Relaxed structures: AgInSe2O8

One point defect at a time was put into AgInSe2O8: O vacancy (site 1 of 3); O vacancy (site 3 of 3); Se interstitial. The perfect cell has 36 atoms. Its lattice was held, and the atoms relaxed.

AgInSe2O8 (C2/m), relaxed in HSE06:
{"group": "C2/m", "cell": {"a": 8.635, "b": 5.601, "c": 7.751, "beta": 92.74}, "sites": [["Ag", "2a", 0, 0, 0], ["In", "2c", 0, 0, 0.5], ["O", "4i", 0.2398, 0, 0.4505], ["O", "4i", 0.2442, 0.5, 0.9026], ["O", "8j", 0.0387, 0.2625, 0.7024], ["Se", "4i", 0.1522, 0.5, 0.7176]]}

AgInSe2O8 (C2/m), relaxed in r2SCAN+rVV10:
{"group": "C2/m", "cell": {"a": 8.238, "b": 5.603, "c": 7.294, "beta": 92.79}, "sites": [["Ag", "2a", 0, 0, 0], ["In", "2c", 0, 0, 0.5], ["O", "4i", 0.2141, 0.5, 0.0747], ["O", "4i", 0.2441, 0.5, 0.4579], ["O", "8j", 0.0084, 0.2593, 0.2805], ["Se", "4i", 0.1267, 0.5, 0.2673]]}

A neutral O vacancy (site 1 of 3) in AgInSe2O8 (C2/m), 36-atom cell, relaxed in HSE06:
35
Lattice="-8.6346 0 0.0459 3.9884 -2.8003 7.7214 -0.3289 5.6006 7.7443" pbc="T T T"
O -6.254 0.003 0.708
Se -5.847 -0.006 2.305
O -4.758 1.314 2.352
O -0.386 1.438 2.39
In -0.407 0.008 3.965
O -6.578 2.685 4.211
O -2.439 -0.002 4.268
O 0.132 1.417 5.435
O 0.167 -1.415 5.469
O -4.327 -1.346 5.486
O -4.352 1.334 5.478
Se -7.552 2.773 5.53
Se -3.388 0.009 5.616
O -6.808 2.839 6.945
O -2.577 0.015 6.996
Ag -4.701 3.408 7.844
Ag -0.437 -0.598 7.864
O 1.847 -0.12 8.526
O -2.434 2.935 8.562
Se 2.611 -0.03 9.93
O -5.053 1.298 10.034
O -0.726 1.493 10.034
Se -1.683 2.829 9.971
O -5.075 4.281 10.08
O -0.678 4.151 10.167
O 1.637 0.009 11.256
O -2.665 2.799 11.29
In -0.475 -0.02 11.569
In -4.78 2.81 11.563
O 1.736 2.934 11.89
O -4.554 1.288 13.091
O -0.199 1.518 13.104
Se 0.802 2.828 13.231
O 1.579 2.763 14.633
Ag -4.775 2.761 15.441

A neutral O vacancy (site 1 of 3) in AgInSe2O8 (C2/m), 36-atom cell, relaxed in PBEsol:
35
Lattice="-8.5137 0 -0.0659 4.0363 -2.8079 7.4285 -0.2205 5.6157 7.3956" pbc="T T T"
O -6.176 0.001 0.505
Se -5.716 -0.013 2.099
O -4.6 1.33 2.115
O -0.265 1.425 2.155
In -0.341 0.01 3.759
O -6.481 2.652 3.908
O -2.403 0.004 3.979
O 0.176 -1.393 5.31
O -4.295 -1.33 5.27
O -4.258 1.394 5.318
O 0.085 1.405 5.31
Se -7.434 2.769 5.273
Se -3.3 0.02 5.395
O -6.663 2.826 6.697
O -2.438 -0.013 6.768
Ag -8.573 5.58 7.306
Ag -4.52 3.229 7.402
Ag -0.29 -0.4 7.494
O 1.963 -0.085 8.041
O -2.289 2.899 8.028
Se 2.767 -0.011 9.446
O -4.743 1.328 9.419
Se -1.479 2.818 9.428
O -0.49 1.466 9.466
O -4.804 4.272 9.478
O -0.467 4.183 9.571
O 1.829 0.021 10.828
O -2.408 2.787 10.817
In -4.54 2.823 10.998
In -0.306 -0.02 11.057
O 1.832 2.94 11.32
O -4.386 1.32 12.561
O -0.094 1.503 12.614
Se 0.934 2.835 12.716
O 1.753 2.775 14.116

A neutral O vacancy (site 1 of 3) in AgInSe2O8 (C2/m), 36-atom cell, relaxed in r2SCAN:
35
Lattice="-8.426 0 -0.2114 4.121 -2.8041 7.5192 -0.0919 5.6083 7.4135" pbc="T T T"
O -5.97 -0.001 0.387
Se -5.572 -0.01 1.985
O -4.475 1.326 2.061
O -0.15 1.433 2.167
In -0.243 0.013 3.755
O -6.361 2.659 3.858
O -2.299 0.005 4.004
O -4.224 -1.317 5.2
Se -7.344 2.773 5.185
O 0.199 -1.401 5.299
O -4.163 1.394 5.266
O 0.109 1.412 5.324
Se -3.237 0.017 5.375
O -6.625 2.835 6.623
O -2.44 -0.038 6.771
Ag -8.334 5.569 7.172
Ag -4.352 3.167 7.343
Ag -0.155 -0.322 7.503
O -1.987 2.892 7.998
O 2.227 -0.094 8.087
O -4.466 1.323 9.375
Se -1.229 2.816 9.414
O -4.544 4.279 9.445
Se 2.98 -0.015 9.506
O -0.257 1.47 9.496
O -0.241 4.172 9.594
O -2.189 2.788 10.766
O 2.012 0.008 10.85
In -4.31 2.825 10.955
In -0.114 -0.024 11.086
O 1.988 2.911 11.406
O -4.19 1.316 12.516
O 0.042 1.51 12.621
Se 1.06 2.824 12.769
O 1.832 2.762 14.178

A neutral O vacancy (site 1 of 3) in AgInSe2O8 (C2/m), 36-atom cell, relaxed in r2SCAN+rVV10:
35
Lattice="-8.2303 0 -0.3537 4.1576 -2.8013 7.4708 0.0425 5.6025 7.2939" pbc="T T T"
O -5.727 0.003 0.224
Se -5.363 -0.009 1.828
O -4.272 1.328 1.936
O 0.003 1.429 2.093
In -0.133 0.017 3.681
O -6.189 2.648 3.69
O -2.195 0.002 3.889
Se -7.166 2.773 5.022
O -4.142 -1.3 5.052
O 0.195 -1.395 5.241
O -4.039 1.411 5.152
Se -3.137 0.016 5.258
O 0.097 1.407 5.289
O -6.462 2.835 6.467
O -2.368 -0.066 6.668
Ag -4.115 3.077 7.151
Ag -0.019 -0.238 7.378
O -1.683 2.873 7.782
O 2.433 -0.089 7.949
O -4.084 1.33 9.118
Se -0.94 2.813 9.206
O -4.207 4.274 9.195
O 0.029 1.465 9.309
Se 3.174 -0.014 9.374
O 0.032 4.178 9.393
O -1.897 2.783 10.561
O 2.213 -0.001 10.724
In -4.012 2.825 10.709
In 0.091 -0.019 10.911
O 2.098 2.889 11.248
O -3.959 1.327 12.284
O 0.159 1.503 12.451
Se 1.175 2.815 12.619
O 1.934 2.754 14.033
Ag -3.828 2.781 14.368

A neutral O vacancy (site 3 of 3) in AgInSe2O8 (C2/m), 36-atom cell, relaxed in HSE06:
35
Lattice="-8.6346 0 0.0459 3.9884 -2.8003 7.7214 -0.3289 5.6006 7.7443" pbc="T T T"
O -6.459 -0.092 0.856
O -0.532 1.385 2.231
Se -5.732 0.007 2.284
O -4.766 1.347 2.302
O -6.74 0.112 3.571
In -4.441 2.765 3.912
In -0.186 0.047 3.966
O -6.557 2.918 4.258
O -2.196 0.19 4.354
O -4.302 1.312 5.409
O 0.157 -1.46 5.512
Se -3.35 -0.122 5.539
O 0.16 1.562 5.474
Se -7.502 2.888 5.593
O -2.665 0.11 7.016
O -6.744 2.964 7.002
Ag -4.432 2.342 7.548
Ag -0.549 -0.013 7.742
Ag -0.317 5.252 7.883
O 1.715 -0.099 8.376
O -2.436 2.969 8.583
Se 2.518 -0.081 9.761
O -5.067 1.226 9.799
Se -1.737 2.834 10.021
O -0.852 1.448 10.091
O -0.677 4.083 10.216
O -5.044 4.325 10.254
O 1.617 0.165 11.108
O -2.789 2.879 11.293
In -4.87 2.549 11.405
O 1.845 2.982 12.028
O -4.522 1.419 13.172
O -0.078 1.483 13.154
Se 0.838 2.838 13.325
O 1.611 2.823 14.729

A neutral O vacancy (site 3 of 3) in AgInSe2O8 (C2/m), 36-atom cell, relaxed in PBEsol:
35
Lattice="-8.5137 0 -0.0659 4.0363 -2.8079 7.4285 -0.2205 5.6157 7.3956" pbc="T T T"
O -6.32 -0.056 0.595
Se -5.569 -0.004 2.036
O -0.431 1.35 2.001
O -4.558 1.338 2.062
O -6.55 0.106 3.377
In -4.316 2.748 3.702
In -0.153 0.034 3.774
O -6.464 2.912 3.948
O -2.195 0.158 4.051
Se -3.307 -0.146 5.314
O -4.22 1.358 5.263
O 0.11 1.541 5.329
Se -7.386 2.874 5.328
O 0.135 -1.44 5.373
O -6.608 2.928 6.749
O -2.534 -0.031 6.776
Ag -4.342 2.643 7.218
Ag -0.428 0.049 7.385
Ag -0.173 5.383 7.487
O 1.8 -0.061 7.919
O -2.253 2.893 8.039
O -4.755 1.23 9.203
Se 2.664 -0.079 9.291
Se -1.521 2.815 9.488
O -0.597 1.416 9.558
O -0.447 4.098 9.643
O -4.774 4.277 9.588
O 1.823 0.165 10.708
In -4.64 2.54 10.838
O -2.545 2.877 10.816
O 1.91 2.995 11.453
O -4.356 1.448 12.652
O 0.003 1.468 12.69
Se 0.946 2.849 12.815
O 1.767 2.832 14.217

A neutral O vacancy (site 3 of 3) in AgInSe2O8 (C2/m), 36-atom cell, relaxed in r2SCAN:
35
Lattice="-8.426 0 -0.2114 4.121 -2.8041 7.5192 -0.0919 5.6083 7.4135" pbc="T T T"
O -6.122 -0.013 0.477
Se -5.413 -0.004 1.924
O -4.392 1.31 2.018
O -0.337 1.348 2.016
O -6.413 0.095 3.234
In -4.197 2.741 3.645
In -0.102 0.03 3.784
O -6.337 2.899 3.879
O -2.141 0.134 4.055
O -4.128 1.38 5.225
Se -7.288 2.868 5.225
Se -3.296 -0.151 5.275
O 0.144 1.54 5.334
O 0.183 -1.424 5.399
O -2.558 -0.092 6.745
O -6.562 2.936 6.659
Ag -4.168 2.724 7.194
Ag -0.378 0.042 7.423
Ag -0.022 5.429 7.468
O 2.044 -0.058 7.981
O -1.949 2.861 8.017
O -4.462 1.212 9.169
Se 2.874 -0.077 9.356
Se -1.261 2.804 9.474
O -4.543 4.243 9.489
O -0.353 1.416 9.59
O -0.221 4.086 9.669
O 2.015 0.163 10.751
In -4.395 2.542 10.788
O -2.312 2.865 10.763
O 2.085 3 11.565
O -4.159 1.429 12.591
O 0.146 1.501 12.697
Se 1.091 2.855 12.888
O 1.869 2.799 14.298

A neutral O vacancy (site 3 of 3) in AgInSe2O8 (C2/m), 36-atom cell, relaxed in r2SCAN+rVV10:
35
Lattice="-8.2303 0 -0.3537 4.1576 -2.8013 7.4708 0.0425 5.6025 7.2939" pbc="T T T"
O -5.787 -0.037 0.32
Se -5.132 -0.01 1.792
O -4.136 1.321 1.908
O -0.187 1.346 1.974
O -6.153 0.098 3.087
In -4.017 2.764 3.53
In -0.042 0.013 3.717
O -6.162 2.878 3.72
O -2.085 0.112 3.933
Se -3.326 -0.169 5.061
Se -7.112 2.84 5.072
O -3.949 1.45 5.158
O 0.126 1.513 5.297
O 0.207 -1.381 5.379
O -6.402 2.908 6.512
O -2.657 -0.407 6.557
Ag -3.885 -2.744 7.05
Ag -3.98 2.894 7.056
Ag -0.503 0.04 7.323
O 2.248 -0.077 7.848
O -1.676 2.788 7.802
O -4.061 1.211 8.894
Se 3.073 -0.074 9.219
Se -0.975 2.798 9.256
O -4.141 4.227 9.268
O -0.064 1.409 9.388
O 0.033 4.103 9.44
In -4.08 2.492 10.549
O 2.234 0.193 10.63
O -2.006 2.848 10.565
O 2.214 3.023 11.42
O -3.928 1.417 12.375
O 0.256 1.544 12.513
Se 1.226 2.874 12.749
O 1.998 2.768 14.158

A neutral Se interstitial in AgInSe2O8 (C2/m), 36-atom cell, relaxed in HSE06:
37
Lattice="-8.6346 0 0.0459 3.9884 -2.8003 7.7214 -0.3289 5.6006 7.7443" pbc="T T T"
O -6.411 -0.261 0.812
O -0.6 1.031 1.846
Se -5.722 -0.082 2.251
O -4.787 1.283 2.262
O -6.731 0.053 3.538
In -0.19 0.096 3.744
In -4.507 2.726 3.832
O -2.234 0.077 4.262
O -6.571 2.807 4.309
O 0 1.593 5.317
O 0.126 -1.343 5.435
O -4.096 1.465 5.526
Se -3.068 0.185 5.67
Se -7.496 2.744 5.653
O -4.013 -1.173 5.753
O -2.23 0.319 7.028
O -6.69 2.434 7.019
O 2.086 -0.7 7.483
Ag -4.669 3.403 7.727
Ag -0.146 -0.356 7.782
Ag -0.696 4.869 7.838
Se -5.301 -0.432 8.554
O -2.537 3.034 8.688
O -0.971 1.309 9.932
Se 2.187 1.155 10.004
Se -1.733 2.764 10.055
O -0.545 3.911 10.205
O -5.057 4.239 10.292
O -4.919 1.4 10.725
O 1.505 0.007 11.022
O -2.599 2.869 11.43
In -4.622 2.968 12.033
O 1.886 2.818 12.326
O -0.468 1.66 12.79
Se 0.576 2.814 13.304
O -4.281 1.403 13.565
O 0.91 2.407 14.833

A neutral Se interstitial in AgInSe2O8 (C2/m), 36-atom cell, relaxed in PBEsol:
37
Lattice="-8.5137 0 -0.0659 4.0363 -2.8079 7.4285 -0.2205 5.6157 7.3956" pbc="T T T"
O -6.342 -0.099 0.562
O -0.693 0.984 1.703
Se -5.571 -0.032 1.983
O -4.545 1.298 2.05
O -6.527 0.07 3.349
In -0.122 0.061 3.574
In -4.353 2.696 3.678
O -2.203 0.101 3.999
O -6.46 2.802 3.962
O 0.013 1.542 5.183
O 0.044 -1.371 5.267
Se -7.369 2.749 5.347
O -4.033 1.448 5.415
O -3.935 -1.243 5.519
Se -2.974 0.141 5.471
O -6.548 2.5 6.743
O -2.118 0.221 6.844
O -2.952 5.28 6.942
O 2.116 -0.617 6.989
Ag -4.432 3.215 7.351
Ag 0.02 -0.114 7.463
Ag -0.546 5.005 7.457
Se -5.126 -0.457 7.981
O -2.277 2.968 8.115
O -0.68 1.266 9.429
Se 2.265 1.175 9.54
Se -1.479 2.741 9.516
O -4.834 4.218 9.587
O -0.267 3.905 9.66
O -4.638 1.457 10.015
O 1.728 0.021 10.675
O -2.347 2.886 10.914
In -4.423 2.997 11.372
O 1.949 2.829 11.749
O -0.37 1.588 12.404
Se 0.683 2.82 12.826
O -4.166 1.404 12.908

A neutral Se interstitial in AgInSe2O8 (C2/m), 36-atom cell, relaxed in r2SCAN:
37
Lattice="-8.426 0 -0.2114 4.121 -2.8041 7.5192 -0.0919 5.6083 7.4135" pbc="T T T"
O -6.146 -0.114 0.471
O -0.605 1.012 1.734
Se -5.393 -0.036 1.886
O -4.388 1.288 1.978
O -6.365 0.067 3.23
In -0.034 0.046 3.571
In -4.254 2.678 3.607
O -2.113 0.122 3.948
O -6.341 2.791 3.856
O 0.045 1.547 5.158
Se -7.263 2.737 5.217
O 0.084 -1.365 5.286
O -3.969 1.406 5.33
Se -2.872 0.147 5.411
O -3.751 -1.267 5.473
O -6.479 2.46 6.612
O -2.024 0.295 6.766
O -3.03 5.273 6.948
O 2.284 -0.713 7.107
Ag -4.269 3.108 7.316
Ag 0.152 -0.039 7.443
Ag -0.575 5.02 7.436
Se -4.894 -0.466 7.942
O -2.003 3 8.114
O -0.494 1.257 9.446
Se -1.232 2.744 9.516
Se 2.442 1.199 9.627
O -4.545 4.223 9.555
O -0.019 3.876 9.693
O -4.382 1.483 9.94
O 1.911 0.08 10.784
O -2.122 2.895 10.881
In -4.185 2.995 11.337
O 2.133 2.833 11.941
O -0.2 1.592 12.405
O -3.944 1.39 12.846
Se 0.799 2.811 12.909

A neutral Se interstitial in AgInSe2O8 (C2/m), 36-atom cell, relaxed in r2SCAN+rVV10:
37
Lattice="-8.2303 0 -0.3537 4.1576 -2.8013 7.4708 0.0425 5.6025 7.2939" pbc="T T T"
O -5.938 0.007 0.334
Se -5.145 0.008 1.731
O -0.646 0.971 1.75
O -4.101 1.295 1.862
O -6.091 0.109 3.096
In 0.052 -0.01 3.534
In -4.073 2.64 3.526
O -6.162 2.811 3.636
O -2.035 0.152 3.839
Se -7.09 2.741 4.994
O 0.078 1.499 5.099
O -3.925 1.332 5.229
O 0.063 -1.396 5.265
Se -2.772 0.115 5.308
O -3.556 -1.354 5.352
O -6.324 2.55 6.411
O -1.946 0.327 6.669
O -2.834 5.229 6.817
O 2.317 -0.738 7.035
Ag -3.957 2.977 7.138
Ag 0.232 0.04 7.299
Ag -0.321 5.073 7.33
Se -4.666 -0.531 7.737
O -1.638 2.98 7.887
O -4.211 4.224 9.245
O -0.228 1.232 9.306
Se -0.917 2.74 9.316
Se 2.564 1.216 9.506
O 0.312 3.85 9.52
O -4.027 1.53 9.558
O -1.83 2.95 10.66
O 2.125 0.152 10.761
In -3.901 2.994 11.026
O 2.228 2.9 11.718
O -0.046 1.556 12.276
O -3.806 1.358 12.493
Se 0.949 2.789 12.755
